Relaxed surfaces of NSrCaF2K (P21/m)

Miller indices refer to the conventional cell with roughly a = 6.3 Å, b = 3.7 Å, c = 9.1 Å, beta = 90.2°. A slab's termination, or an adsorbate's site, needn't be the most stable one. Unless it was free, the lattice is the bulk crystal's, which may come from another functional.

A (001) slab (4 Ca, 8 F, 4 K, 4 N and 4 Sr atoms), relaxed in r2SCAN:
24
Lattice="3.6591 0 0 0 6.351 0 0 0 33.7433" pbc="T T F"
K 2.744 1.772 7.96
F 0.915 0.796 9.399
F 2.744 3.546 9.636
Sr 2.744 5.786 10.885
Ca 0.915 2.669 11.069
N 2.744 1.642 12.348
N 0.915 4.714 12.357
Ca 2.744 3.703 13.577
Sr 0.915 0.525 13.701
F 0.915 2.715 15.262
F 2.744 5.763 15.338
K 2.744 1.628 16.85
K 0.915 4.734 16.893
F 0.915 0.599 18.405
F 2.744 3.647 18.481
Sr 2.744 5.837 20.043
Ca 0.915 2.659 20.167
N 2.744 1.648 21.387
N 0.915 4.721 21.395
Ca 2.744 3.693 22.675
Sr 0.915 0.576 22.859
F 0.915 2.816 24.107
F 2.744 5.566 24.344
K 0.915 4.59 25.784

A (001) slab (4 Ca, 8 F, 4 K, 4 N and 4 Sr atoms), relaxed in r2SCAN with the first 12 atoms held:
24
Lattice="3.6591 0 0 0 6.351 0 0 0 32.1992" pbc="T T F"
N 2.744 1.65 12.308
N 0.915 4.701 12.349
Ca 2.744 3.696 13.562
Sr 0.915 0.533 13.702
F 0.915 2.697 15.266
F 2.744 5.782 15.333
K 2.744 1.628 16.866
K 0.915 4.734 16.877
F 0.915 0.58 18.41
F 2.744 3.665 18.478
Sr 2.744 5.829 20.041
Ca 0.915 2.666 20.181
K 2.744 1.603 7.764
K 0.915 4.742 7.765
F 0.915 0.56 9.292
F 2.744 3.666 9.337
Sr 2.744 5.817 10.965
Ca 0.915 2.656 11.107
N 2.744 1.667 21.32
N 0.915 4.709 21.325
Ca 2.744 3.71 22.881
Sr 0.915 0.543 23.042
F 0.915 2.786 23.88
F 2.744 5.683 23.96

A (101) slab (4 Ca, 8 F, 4 K, 4 N and 4 Sr atoms), relaxed in r2SCAN:
24
Lattice="3.6591 0 0 0 11.0795 0 0 0 23.5308" pbc="T T F"
K 0.915 10.166 7.738
Sr 0.915 3.069 7.815
F 2.744 1.044 7.86
F 2.744 8.264 7.916
N 2.744 4.695 8.044
Ca 0.915 6.307 8.079
F 0.915 2.923 10.416
Ca 2.744 4.89 10.362
N 0.915 6.464 10.445
F 0.915 10.215 10.449
K 2.744 1.004 10.473
Sr 2.744 8.25 10.524
Sr 0.915 6.641 13.007
F 2.744 0.888 13.115
K 0.915 2.807 13.058
F 2.744 4.675 13.081
N 2.744 8.427 13.086
Ca 0.915 10 13.169
Ca 2.744 8.584 15.452
N 0.915 10.196 15.487
F 0.915 6.626 15.615
Sr 2.744 0.742 15.716
F 0.915 2.767 15.67
K 2.744 4.725 15.793

A (11-2) slab (8 Ca, 16 F, 8 K, 8 N and 8 Sr atoms), relaxed in r2SCAN:
48
Lattice="7.3297 0 0 -3.6437 11.0833 0 0 0 23.6703" pbc="T T F"
K 5.481 3.654 7.811
K 1.849 3.704 7.859
F 0.058 5.653 7.95
F 3.612 5.666 7.937
Sr -1.809 7.577 7.869
F -0.017 1.795 7.973
Ca 1.84 7.683 8.023
Sr -1.806 10.934 8.026
F 3.681 1.795 8.14
N 0.071 9.173 8.143
N 3.62 9.168 8.106
Ca 1.835 10.82 8.181
F 5.478 3.643 10.437
K 0.033 5.521 10.529
K 3.66 5.512 10.512
F -1.776 7.397 10.505
F 1.813 7.407 10.466
Ca 0.005 9.448 10.471
N 1.793 11.056 10.532
Sr 0.008 1.709 10.589
F 1.877 3.624 10.561
Sr 3.702 9.337 10.557
N -1.755 11.065 10.578
Ca 3.654 1.589 10.651
Ca 1.849 0.226 13.019
Sr 5.495 0.107 13.081
N 0.066 1.843 13.139
N 3.615 1.834 13.092
Sr 5.487 3.562 13.114
K 1.827 7.378 13.141
F -0.017 9.275 13.11
Ca 1.854 3.451 13.199
F 0.046 5.492 13.205
F 3.636 5.502 13.166
K -1.8 7.387 13.158
F 3.711 9.256 13.234
F 1.822 0.021 15.53
Ca 0.025 2.078 15.49
N 1.789 3.726 15.528
Sr 3.665 1.964 15.645
N 5.569 3.731 15.565
Ca 0.019 5.216 15.647
F 5.52 0.02 15.698
F -1.753 7.233 15.733
F 1.801 7.246 15.721
Sr 3.669 5.322 15.802
K 0.011 9.195 15.811
K 3.708 9.245 15.859

A (102) slab (6 Ca, 12 F, 6 K, 6 N and 6 Sr atoms), relaxed in r2SCAN:
36
Lattice="3.6591 0 0 0 15.6083 0 0 0 26.1297" pbc="T T F"
F 0.915 0.284 7.988
Ca 0.915 7.923 8.13
K 2.744 14.34 8.244
N 2.744 6.552 8.591
Sr 0.915 4.868 8.974
F 0.915 12.654 9.33
F 2.744 3.282 9.815
Sr 2.744 10.934 9.818
K 0.915 1.309 10.135
N 0.915 9.103 10.154
Ca 2.744 7.613 10.713
F 2.744 15.104 11.055
F 0.915 5.742 11.401
Ca 0.915 13.367 11.721
K 2.744 3.977 12.231
N 2.744 11.777 12.156
Sr 0.915 10.103 12.663
F 0.915 2.254 12.979
F 2.744 8.191 13.151
Sr 2.744 0.341 13.466
K 0.915 6.468 13.898
N 0.915 14.276 13.974
Ca 2.744 12.686 14.408
F 2.744 4.703 14.729
F 0.915 10.949 15.075
Ca 0.915 2.832 15.417
N 2.744 1.342 15.976
K 2.744 9.136 15.995
F 0.915 7.163 16.315
Sr 0.915 15.118 16.312
F 2.744 13.399 16.799
Sr 2.744 5.576 17.156
N 0.915 3.893 17.538
K 0.915 11.712 17.886
Ca 2.744 2.521 18
F 2.744 10.16 18.142
